Relaxed structures from a DFT study of these cases:
- N on O's site with added F near the interface of amorphous Al2O3 on amorphous InGaZnO4
- N on O's site near the interface of amorphous Al2O3 on amorphous InGaZnO4

They can include metastable forms and reference structures, such as a clean host or a free molecule. Learned potentials proposed many of the starting structures, and made any amorphous part.

A periodic cell (Al52FGa20In20NO157Zn20, charge +2, net moment 2 μB), relaxed in r2SCAN:
271
Lattice="11 0 0 0 11 0 0 0 25.6374" pbc="T T T"
O 7.575 9.492 0.228
Ga 8.283 3.775 0.332
O 0.278 9.927 0.254
In 2.569 3.95 0.512
O 5.666 7.178 0.61
Zn 7.002 0.275 0.732
Zn 3.578 0.517 0.71
Ga 5.688 5.304 1.077
O 8.964 5.346 1.106
In 3.567 7.514 1.101
In 9.406 9.096 1.067
O 5.867 3.244 1.179
In 10.943 6.157 1.189
O 1.389 7.723 1.151
O 3.836 5.379 1.352
O 3.115 2.197 1.65
O 9.081 2.668 1.598
Zn 10.973 2.914 1.649
O 3.32 9.814 1.641
O 0.423 0.996 1.756
Zn 1.445 9.636 1.865
O 0.939 4.482 2.167
O 5.786 0.281 2.353
O 8.745 10.662 2.4
Ga 5.726 2.114 2.555
O 9.608 7.572 2.561
O 6.395 5.574 2.853
Zn 8.446 5.837 2.968
Ga 10.323 0.334 3.05
O 4.296 7.697 3.098
Ga 2.804 2.024 3.433
Zn 8.781 2.907 3.481
O 0.336 9.753 3.487
In 4.24 9.881 3.534
O 0.987 6.738 3.709
O 7.105 2.102 3.799
O 4.551 2.715 3.887
Zn 4.946 4.721 3.906
Ga 1.297 4.899 3.957
Ga 10.679 8.013 4.015
In 7.335 10.918 4.091
O 2.906 0.401 4.25
O 9.388 4.542 4.24
Zn 2.825 7.135 4.218
In 6.047 7.328 4.284
O 10.057 1.501 4.443
O 1.612 3.031 4.355
O 5.999 9.387 4.491
O 3.18 5.216 4.556
O 7.945 6.887 5.003
Zn 1.546 10.2 5.001
O 2.893 8.831 5.108
Ga 5.709 2.434 5.437
O 8.731 10.038 5.42
O 6.191 4.231 5.474
Zn 0.037 3.002 5.575
O 10.674 8.189 5.834
O 6.541 0.9 5.9
O 0.813 4.923 5.881
In 8.339 4.979 5.969
O 5.07 6.824 6.121
In 2.731 4.043 6.317
In 9.715 0.572 6.384
O 4.131 2.409 6.594
In 8.632 8.242 6.605
O 0.778 10.792 6.695
Zn 0.3 6.54 6.754
Zn 2.682 0.927 6.942
In 3.8 8.231 6.904
O 9.638 2.709 6.96
O 1.445 2.531 7.115
Zn 5.651 5.285 7.129
O 4.126 10.377 7.203
O 9.424 6.288 7.355
O 1.731 7.658 7.632
In 6.309 10.79 7.586
Ga 0.741 9.246 7.749
O 7.337 4.538 7.825
O 6.975 8.814 7.805
O 8.387 0.456 8.031
O 3.981 4.608 8.017
In 8.007 2.586 8.437
Ga 4.34 2.615 8.527
O 6.023 1.842 8.631
O 10.08 9.089 8.594
In 0.197 3.114 8.682
O 3.202 1.143 9.005
Zn 8.563 5.582 9.009
O 4.156 8.274 9.01
Ga 3.774 10.219 9.049
O 1.878 9.807 9.234
O 9.388 3.839 9.564
Zn 2.187 7.801 9.731
In 6.275 8.096 9.671
O 10.785 1.328 9.768
Ga 4.146 5.217 9.801
O 5.831 5.991 9.825
In 9.318 10.847 9.821
O 5.501 10.375 9.864
Zn 1.509 0.54 10.009
O 1.627 3.954 9.966
O 8.252 7.205 10.018
Ga 9.931 7.937 10.148
O 4.362 3.398 10.31
O 0.463 6.989 10.37
Zn 6.109 1.246 10.528
O 8.027 1.388 10.524
O 3.098 6.366 10.789
Ga 2.743 2.972 11.169
O 9.854 9.44 11.295
In 9.38 2.668 11.441
Zn 6.636 5.265 11.441
In 1.079 5.377 11.586
O 2.093 1.335 11.654
O 3.093 9.092 11.743
Zn 4.639 10.231 11.795
O 5.702 8.525 12.028
Ga 4.186 7.342 12.055
O 5.109 1.057 12.161
O 7.777 3.983 12.172
O 9.454 6.155 12.186
O 10.853 3.77 12.262
O 2.617 4.136 12.548
O 5.28 5.887 12.616
O 10.077 1.112 12.844
Ga 0.927 1.177 13.064
Ga 9.802 9.121 13.117
N 9.101 6.233 13.296
O 8.275 8.112 13.352
Ga 2.183 9.003 13.364
Zn 3.801 5.105 13.553
O 3.147 7.252 13.589
O 0.438 8.236 13.571
Ga 5.992 1.16 13.702
Ga 6.577 8.543 13.72
O 0.707 5.56 13.789
Al 7.944 3.773 13.878
O 1.55 10.697 13.934
O 7.532 2.071 14.01
Al 0.136 3.931 14.024
O 6.303 10.348 14.254
O 1.024 2.452 14.352
F 6.943 4.987 14.687
O 9.623 10.073 14.663
O 9.476 3.635 14.756
Al 0.539 6.938 14.802
In 9.31 1.115 14.877
O 3.112 9.195 15.127
O 5.861 7.582 15.246
O 4.082 5.698 15.429
Al 3.534 7.49 15.41
O 5.296 1.446 15.46
Al 1.991 10.437 15.685
O 3.063 3.417 15.853
Al 5.78 5.759 15.851
O 1.92 6.758 15.871
Al 6.214 10.979 15.945
O 10.28 7.314 15.977
Al 1.424 2.478 16.114
O 0.64 4.218 16.14
Al 9.896 9.104 16.096
Al 2.376 5.03 16.173
O 7.891 0.284 16.347
O 2.318 0.992 16.357
O 10.576 1.848 16.53
Al 4.565 2.75 16.473
O 0.527 9.733 16.471
O 8.283 8.459 16.599
Al 9.875 3.544 16.661
O 5.747 4.12 16.739
Al 6.567 8.258 16.921
O 5.51 9.706 16.863
O 8.878 5.032 16.967
Al 8.908 6.79 16.974
O 8.097 2.738 17.28
O 6.819 6.397 17.252
O 3.995 7.606 17.332
Al 7.309 4.244 17.573
O 2.786 10.149 17.764
Al 7.938 1.117 17.889
O 2.54 5.166 17.932
Al 4.21 9.245 17.941
O 4.309 1.963 18.007
O 1.557 2.573 18.107
Al 2.66 1.037 18.217
Al 1.06 9.589 18.171
Al 2.793 6.824 18.4
O 10.307 3.495 18.525
O 1.459 7.923 18.608
O 6.471 0.481 18.653
Al 10.908 1.772 18.68
Al 1.181 4.268 18.715
O 10.297 9.087 18.695
O 9.359 0.794 18.848
O 6.67 8.403 18.75
O 0.921 0.225 18.884
O 0.115 5.716 18.9
O 8.961 6.813 18.857
Al 7.149 6.706 19.134
Al 9.479 4.96 19.247
O 7.518 4.77 19.271
Al 10.825 7.43 19.283
Al 5.132 1.48 19.535
O 4.553 9.306 19.709
Al 9.511 10.277 19.735
Al 6.374 9.91 19.851
O 3.37 0.856 19.952
O 3.5 6.702 20.014
O 1.863 4.247 20.414
O 5.965 6.33 20.375
O 0.443 1.937 20.486
O 6.04 2.788 20.467
O 8.004 10.078 20.52
Al 0.969 0.22 20.778
Al 4.867 7.724 20.832
O 5.621 0.328 20.915
Al 6.125 4.581 20.864
O 2.021 9.745 20.858
O 9.71 4.8 20.973
O 0.061 7.453 21.025
Al 3.732 10.409 21.015
Al 2.95 5.462 21.131
O 10.433 10.417 21.17
Al 1.287 2.994 21.545
O 6.227 8.731 21.507
O 4.377 4.53 21.658
Al 1.642 8.189 21.819
Al 6.632 1.64 21.858
Al 0.048 5.792 21.879
O 3.604 8.315 22.029
O 1.819 6.309 22.19
Al 7.604 9.6 22.186
O 8.287 2.35 22.28
O 7.184 4.851 22.33
Al 8.872 4.208 22.451
O 1.023 0.487 22.579
O 2.678 2.477 22.561
O 0.383 3.997 22.651
O 3.879 10.949 22.79
Al 10.611 10.263 22.944
O 7.012 0.099 23.034
Al 4.15 3.352 22.96
O 9.072 9.08 23.039
O 5.616 2.381 23.142
O 9.772 5.946 23.141
O 0.764 8.865 23.304
Al 2.489 0.866 23.36
O 5.018 6.471 23.484
Al 6.561 5.783 23.721
Al 4.144 7.941 23.657
Al 9.268 7.469 23.816
Al 5.367 10.852 23.776
Al 8.721 1.738 23.91
O 10.013 0.551 24.226
O 9.313 3.556 24.24
O 7.562 7.182 24.207
O 5.361 9.142 24.265
Al 0.095 3.959 24.368
O 4.077 3.492 24.712
O 2.829 8.051 24.785
O 2.165 0.534 25.011
Al 5.723 2.645 25.045
Al 1.048 8.401 25.044
O 6.684 4.627 25.096
O 7.505 1.963 25.196
O 1.001 5.18 25.22
Al 6.555 8.246 25.222
O 5.208 0.824 25.259
O 10.27 7.672 25.262
O 0.612 2.597 25.355
Al 0.463 0.762 25.537

A periodic cell (Al52FGa20In20NO157Zn20), relaxed in r2SCAN:
271
Lattice="11 0 0 0 11 0 0 0 25.6374" pbc="T T T"
O 7.583 9.476 0.19
O 0.29 9.909 0.22
Ga 8.295 3.762 0.359
In 2.564 3.922 0.51
Zn 7.042 0.261 0.734
Zn 3.592 0.518 0.699
O 5.711 7.169 0.67
In 9.412 9.066 1.031
Ga 5.686 5.28 1.103
In 3.575 7.487 1.072
O 1.391 7.713 1.146
O 5.862 3.212 1.186
O 8.966 5.318 1.18
In 10.95 6.137 1.238
O 3.83 5.368 1.302
O 9.075 2.645 1.631
O 3.349 9.784 1.583
O 0.419 0.959 1.716
O 3.112 2.18 1.654
Zn 10.972 2.875 1.652
Zn 1.47 9.642 1.828
O 0.941 4.429 2.19
O 5.808 0.263 2.343
O 8.737 10.632 2.354
O 9.629 7.56 2.538
Ga 5.766 2.095 2.578
O 6.365 5.5 2.886
Ga 10.323 0.282 3.009
Zn 8.444 5.796 3.062
O 4.273 7.647 3.08
Ga 2.834 1.99 3.442
Zn 8.813 2.866 3.536
O 0.367 9.725 3.452
In 4.243 9.827 3.488
O 0.978 6.663 3.678
O 7.13 2.049 3.833
O 4.579 2.65 3.909
Zn 4.983 4.652 4.024
Ga 1.314 4.827 3.988
Ga 10.712 7.992 3.977
In 7.325 10.87 4.094
O 2.892 0.321 4.153
Zn 2.812 7.068 4.193
O 9.366 4.492 4.337
In 6.013 7.26 4.287
O 10.091 1.434 4.399
O 1.623 2.962 4.368
O 5.998 9.322 4.425
O 3.182 5.154 4.566
O 7.927 6.809 4.934
Zn 1.555 10.176 5.006
O 2.882 8.78 5.066
O 8.781 9.962 5.304
Ga 5.726 2.36 5.506
Zn 0.059 2.941 5.604
O 6.176 4.168 5.569
O 10.686 8.137 5.778
O 6.554 0.804 5.939
O 0.844 4.856 5.907
In 8.329 4.942 6.098
O 5.056 6.742 6.122
In 9.714 0.481 6.334
In 2.777 3.97 6.369
In 8.636 8.186 6.522
O 4.139 2.256 6.582
Zn 0.2 6.459 6.736
O 0.754 10.698 6.694
In 3.793 8.189 6.848
O 9.633 2.546 6.866
Zn 2.728 0.851 7.047
O 1.474 2.418 7.103
O 4.081 10.313 7.24
Zn 5.609 5.241 7.34
O 9.351 6.332 7.356
O 1.68 7.59 7.56
O 6.978 8.809 7.658
In 6.295 10.84 7.74
Ga 0.716 9.187 7.784
O 7.383 4.343 7.875
O 8.443 0.31 8.012
O 3.947 4.405 8.053
In 8.113 2.422 8.435
Ga 4.399 2.598 8.552
O 10.039 8.953 8.584
O 6.074 1.834 8.705
In 0.325 2.915 8.738
O 4.08 8.165 8.938
O 3.275 1.075 9.095
Ga 3.761 10.084 9.104
O 5.854 5.989 9.274
O 1.858 9.683 9.261
In 6.231 8.027 9.414
O 9.564 3.628 9.461
Zn 2.141 7.531 9.527
Zn 7.934 5.088 9.64
O 10.902 1.082 9.727
O 5.571 10.132 9.762
In 9.322 10.746 9.851
O 1.71 3.79 10.024
Ga 9.856 7.74 10.055
Zn 1.619 0.397 10.152
O 0.393 6.822 10.313
O 8.136 7.037 10.26
O 4.531 3.37 10.402
Ga 4.575 5.26 10.361
O 8.054 1.258 10.511
O 3.105 6.4 10.776
Zn 6.335 2.372 10.959
Ga 2.877 2.918 11.208
O 9.725 9.239 11.245
N 7.615 3.908 11.278
In 9.368 2.614 11.439
In 1.189 5.282 11.536
O 2.181 1.32 11.732
O 3.305 9.359 11.724
Zn 5.053 10.398 11.688
O 5.303 5.983 12.033
Ga 4.15 7.572 11.974
Zn 7.306 6.593 12.097
O 5.323 1.212 12.188
O 10.808 3.792 12.222
O 5.805 8.58 12.168
O 2.838 4.186 12.509
O 7.786 4.758 12.51
O 10.144 1.081 12.829
Ga 0.964 1.264 13.098
Ga 9.783 8.966 13.06
O 8.206 7.891 13.327
Ga 2.31 9.194 13.315
O 0.556 8.327 13.377
Zn 4.212 5.021 13.455
O 3.212 7.407 13.527
O 0.695 5.599 13.638
Ga 6.095 1.384 13.789
O 7.738 2.191 13.938
Ga 6.616 8.695 13.875
F 5.806 3.761 14.002
Al 0.005 4.029 13.973
O 1.543 10.777 13.981
Al 7.714 4.007 14.123
O 0.988 2.601 14.323
O 6.417 10.481 14.312
Al 0.699 7.017 14.577
O 9.506 9.962 14.573
In 9.35 1.069 14.839
O 9.428 3.918 14.832
O 7.391 5.557 15.058
O 3.146 9.284 15.124
O 4.143 5.746 15.314
Al 3.631 7.566 15.346
O 5.744 7.715 15.294
O 5.385 1.501 15.532
O 10.219 7.251 15.5
Al 1.974 10.459 15.72
O 3.065 3.461 15.843
O 1.969 6.817 15.754
Al 5.805 5.807 15.903
Al 6.27 0.033 16.017
Al 8.675 6.493 15.957
Al 9.849 8.98 16.004
Al 1.389 2.568 16.09
Al 2.405 5.093 16.11
O 0.659 4.306 16.192
O 2.239 1.051 16.336
O 7.969 0.31 16.392
O 10.532 1.935 16.448
O 8.231 8.231 16.386
O 0.458 9.684 16.409
Al 4.583 2.828 16.456
Al 9.848 3.646 16.677
O 5.744 4.166 16.763
O 5.541 9.752 16.916
Al 6.57 8.251 17.003
O 8.085 2.877 17.247
O 8.933 5.214 17.181
O 3.936 7.675 17.313
O 6.62 6.433 17.431
Al 7.289 4.396 17.62
O 2.718 10.194 17.696
Al 7.975 1.254 17.878
O 2.542 5.245 17.877
Al 4.158 9.309 17.894
O 4.276 2.012 17.976
O 1.534 2.616 18.106
Al 0.962 9.618 18.129
Al 2.627 1.099 18.178
Al 2.727 6.9 18.377
O 10.312 3.552 18.527
O 6.491 0.601 18.618
Al 1.155 4.352 18.639
O 1.383 7.986 18.601
Al 10.917 1.853 18.746
O 10.204 9.138 18.654
O 6.811 8.534 18.771
O 0.886 0.249 18.874
O 9.361 0.904 18.877
O 0.123 5.79 18.9
Al 7.229 6.812 19.204
O 7.485 4.773 19.343
Al 9.471 5.078 19.256
Al 10.701 7.474 19.326
O 8.959 6.856 19.404
Al 5.122 1.553 19.494
O 4.562 9.354 19.657
Al 9.493 10.353 19.721
Al 6.394 9.992 19.823
O 3.349 0.902 19.909
O 3.475 6.764 19.975
O 1.878 4.287 20.361
O 5.963 6.408 20.386
O 0.474 1.947 20.516
O 6.017 2.821 20.475
O 7.994 10.244 20.551
Al 0.995 0.223 20.773
Al 6.169 4.639 20.812
Al 4.861 7.782 20.777
O 5.584 0.375 20.873
O 2.08 9.776 20.874
O 9.802 4.709 20.973
O 0.131 7.484 21.044
Al 3.772 10.489 20.974
Al 2.969 5.497 21.084
O 10.458 10.407 21.143
Al 1.333 3.045 21.514
O 6.22 8.803 21.475
O 4.393 4.581 21.644
Al 6.619 1.668 21.847
Al 1.682 8.19 21.806
Al 0.086 5.792 21.852
O 3.632 8.269 22.032
O 1.859 6.301 22.195
Al 7.605 9.637 22.168
O 8.286 2.353 22.276
O 7.204 4.867 22.319
Al 8.888 4.214 22.419
O 2.722 2.474 22.514
O 1.035 0.475 22.583
O 0.479 4.017 22.679
O 3.9 10.953 22.777
Al 4.168 3.391 22.942
Al 10.628 10.254 22.92
O 6.983 0.112 23.026
O 9.071 9.086 23.015
O 5.636 2.425 23.144
O 9.79 5.945 23.106
Al 2.508 0.878 23.338
O 0.779 8.862 23.297
O 5.031 6.426 23.606
Al 6.588 5.754 23.735
Al 4.15 7.895 23.655
Al 9.28 7.465 23.779
Al 5.366 10.818 23.783
Al 8.734 1.753 23.901
O 10.017 0.55 24.209
O 9.33 3.561 24.233
O 7.583 7.163 24.205
O 5.356 9.109 24.27
Al 0.11 3.965 24.367
O 4.07 3.471 24.706
O 2.826 8.022 24.772
O 2.185 0.547 24.993
Al 5.728 2.633 25.041
Al 1.046 8.371 25.028
O 6.708 4.607 25.121
O 5.222 0.812 25.249
O 7.524 1.955 25.2
O 10.271 7.647 25.241
Al 6.559 8.212 25.22
O 0.989 5.177 25.257
O 0.616 2.592 25.351
Al 0.473 0.749 25.503

A periodic cell (Al52FGa20In20NO157Zn20, net moment 2 μB), relaxed in r2SCAN:
271
Lattice="11 0 0 0 11 0 0 0 25.6374" pbc="T T T"
O 7.58 9.484 0.222
O 0.281 9.913 0.238
Ga 8.303 3.758 0.323
In 2.573 3.943 0.5
Zn 6.946 0.255 0.677
Zn 3.555 0.535 0.673
O 5.712 7.192 0.673
Ga 5.692 5.301 1.082
O 8.971 5.329 1.117
In 3.578 7.512 1.081
O 1.39 7.717 1.137
In 9.415 9.087 1.055
O 5.841 3.222 1.178
In 10.953 6.138 1.177
O 3.837 5.386 1.314
O 3.08 2.192 1.645
O 9.085 2.658 1.611
Zn 10.989 2.883 1.643
O 3.344 9.81 1.594
O 0.407 0.96 1.744
Zn 1.466 9.643 1.843
O 0.935 4.46 2.181
O 5.821 0.277 2.346
O 9.642 7.544 2.537
O 8.8 10.595 2.467
Ga 5.796 2.109 2.575
O 6.386 5.541 2.872
Zn 8.447 5.813 2.977
Ga 10.371 0.297 3.098
O 4.291 7.689 3.091
Ga 2.835 2.012 3.442
Zn 8.853 2.868 3.512
O 0.402 9.721 3.502
In 4.268 9.869 3.492
O 1.039 6.697 3.704
O 7.162 2.078 3.818
O 4.59 2.668 3.894
Zn 4.981 4.68 3.981
Ga 1.327 4.854 3.979
Ga 10.734 7.974 3.973
In 7.377 10.91 4.124
O 2.899 0.347 4.165
O 9.36 4.535 4.27
Zn 2.863 7.099 4.261
In 6.028 7.308 4.288
O 1.619 2.988 4.368
O 10.101 1.456 4.501
O 6.026 9.374 4.456
O 3.196 5.171 4.569
O 7.927 6.87 4.985
O 2.941 8.811 5.12
Zn 1.595 10.175 5.051
Ga 5.7 2.41 5.511
O 6.168 4.215 5.534
O 8.757 10.055 5.485
Zn 0.111 2.944 5.675
O 10.643 8.112 5.772
O 6.579 0.882 5.932
O 0.843 4.898 5.906
In 8.273 4.965 5.971
O 5.049 6.803 6.116
In 2.782 4.042 6.398
In 9.757 0.536 6.502
O 4.128 2.325 6.593
In 8.655 8.217 6.58
Zn 0.269 6.523 6.741
O 0.813 10.734 6.742
In 3.863 8.27 6.924
O 9.704 2.625 7.046
Zn 2.727 0.924 7.081
O 1.48 2.518 7.19
O 4.119 10.378 7.266
Zn 5.643 5.378 7.37
O 9.386 6.284 7.386
O 1.719 7.668 7.612
In 6.353 10.795 7.644
O 7.413 4.419 7.802
O 7.021 8.774 7.764
Ga 0.799 9.285 7.919
O 3.993 4.502 8.043
O 8.423 0.397 8.155
In 8.05 2.54 8.531
Ga 4.396 2.692 8.573
O 6.051 1.853 8.656
O 10.111 9.041 8.656
In 0.217 3.041 8.809
Zn 8.505 5.524 9.034
O 4.171 8.305 9.03
O 3.313 1.136 9.099
Ga 3.868 10.205 9.168
O 5.931 6.1 9.265
O 1.951 9.747 9.36
O 10.925 1.114 9.561
Zn 2.238 7.552 9.559
In 6.297 8.145 9.645
O 9.408 3.812 9.665
O 5.699 10.347 9.726
O 1.653 3.897 10.028
In 9.336 10.923 10.02
Zn 1.641 0.517 10.088
O 8.318 7.074 10.232
Ga 9.984 7.909 10.18
Ga 4.673 5.261 10.302
O 4.48 3.408 10.381
O 0.477 6.904 10.395
Zn 6.099 1.125 10.567
O 8.029 1.506 10.58
O 3.217 6.408 10.75
Ga 2.852 3.009 11.226
O 9.77 9.383 11.343
In 1.127 5.293 11.622
O 2.139 1.389 11.694
In 9.134 2.878 11.712
Ga 4.216 7.547 11.927
O 5.915 8.351 11.886
O 3.319 9.295 11.918
O 5.447 5.82 11.989
Zn 7.49 6.345 11.977
O 5.169 1.256 12.198
O 10.964 3.571 12.289
O 8.14 4.599 12.421
O 2.765 4.233 12.571
O 9.96 1.103 12.762
Zn 4.498 10.573 12.845
Ga 0.812 1.283 12.955
O 8.262 7.805 13.228
Ga 9.757 8.979 13.165
Ga 2.052 9.05 13.235
Zn 4.176 5.164 13.44
O 0.446 8.119 13.369
O 3.382 7.086 13.482
Ga 5.809 2.111 13.643
O 0.487 5.561 13.658
Ga 6.627 8.5 13.695
O 1.159 10.631 13.726
O 7.67 2.3 13.791
N 5.761 4.009 13.872
Al 0.086 3.921 14.089
Al 7.856 4.131 14.09
O 6.16 10.231 14.051
F 3.452 0.405 14.273
O 0.958 2.405 14.371
Al 0.583 6.918 14.692
O 9.473 9.949 14.673
In 9.275 1.09 14.808
O 9.46 3.733 14.869
O 2.92 9.086 14.947
O 7.546 5.618 15.06
O 5.737 7.612 15.188
Al 3.605 7.472 15.308
Al 2.023 10.588 15.338
O 5.436 1.579 15.415
O 4.144 5.672 15.432
O 1.966 6.694 15.708
O 10.23 7.263 15.726
Al 6.171 10.985 15.655
O 3.068 3.371 15.849
Al 5.877 5.741 15.791
Al 1.397 2.485 16.119
O 0.672 4.234 16.079
Al 2.445 5.007 16.122
Al 8.65 6.553 16.134
O 7.814 0.339 16.222
Al 9.894 9.034 16.192
O 0.576 9.722 16.279
O 2.176 0.954 16.386
Al 4.604 2.783 16.449
O 8.2 8.297 16.385
O 10.526 1.869 16.535
Al 9.829 3.567 16.703
O 5.794 4.118 16.699
O 5.52 9.774 16.755
Al 6.526 8.261 16.894
O 8.944 5.145 17.211
O 8.083 2.816 17.274
O 6.678 6.419 17.341
O 3.935 7.69 17.267
Al 7.292 4.333 17.618
Al 7.891 1.158 17.788
O 2.838 10.209 17.821
O 2.524 5.215 17.882
Al 4.25 9.308 17.887
O 4.305 1.971 17.96
Al 1.101 9.643 17.961
O 1.552 2.592 18.089
Al 2.65 1.052 18.174
Al 2.727 6.896 18.332
O 10.166 9.121 18.388
O 10.333 3.529 18.524
O 1.376 7.993 18.513
Al 10.887 1.786 18.631
O 6.475 0.534 18.652
Al 1.153 4.308 18.669
O 6.7 8.519 18.692
O 0.866 0.197 18.831
O 9.314 0.821 18.768
O 0.129 5.774 18.868
Al 7.197 6.814 19.134
Al 9.463 5.082 19.194
Al 10.715 7.477 19.209
O 7.457 4.778 19.323
O 8.945 6.879 19.285
Al 5.126 1.534 19.496
Al 9.505 10.283 19.605
O 4.577 9.353 19.68
Al 6.393 9.982 19.804
O 3.349 0.933 19.934
O 3.448 6.763 19.948
O 5.95 6.411 20.349
O 0.443 1.911 20.448
O 1.861 4.257 20.37
O 6.008 2.825 20.463
O 8.022 10.138 20.487
Al 0.98 0.194 20.704
Al 6.165 4.647 20.793
Al 4.85 7.781 20.764
O 5.596 0.372 20.895
O 9.761 4.754 20.924
O 2.092 9.771 20.868
O 0.123 7.508 20.95
Al 3.767 10.499 20.956
Al 2.944 5.491 21.063
O 10.462 10.333 21.051
Al 1.28 2.997 21.487
O 6.217 8.784 21.488
O 4.376 4.589 21.639
Al 6.614 1.683 21.83
Al 0.045 5.821 21.78
Al 1.672 8.186 21.765
O 3.616 8.224 22.029
Al 7.613 9.626 22.133
O 1.806 6.289 22.156
O 8.283 2.358 22.258
O 7.204 4.869 22.305
Al 8.902 4.213 22.391
O 0.997 0.471 22.526
O 2.679 2.474 22.519
O 0.38 3.959 22.633
O 3.877 10.944 22.766
Al 4.141 3.382 22.921
Al 10.616 10.24 22.855
O 7.007 0.113 23.012
O 9.073 9.087 22.995
O 5.617 2.417 23.131
O 9.792 5.964 23.075
Al 2.467 0.858 23.305
O 0.768 8.855 23.273
O 5.037 6.435 23.63
Al 6.594 5.76 23.721
Al 4.153 7.904 23.652
Al 5.363 10.829 23.742
Al 9.284 7.474 23.77
Al 8.712 1.733 23.88
O 10.006 0.537 24.186
O 9.311 3.559 24.228
O 7.59 7.168 24.207
Al 0.1 3.936 24.338
O 5.363 9.126 24.263
O 4.061 3.482 24.691
O 2.831 8.046 24.775
O 2.148 0.532 24.966
Al 5.716 2.65 25.025
Al 1.046 8.393 25.013
O 6.701 4.61 25.11
O 5.201 0.814 25.228
O 7.505 1.955 25.186
O 0.997 5.152 25.217
O 10.271 7.663 25.236
Al 6.563 8.223 25.211
O 0.59 2.577 25.35
Al 0.443 0.743 25.503
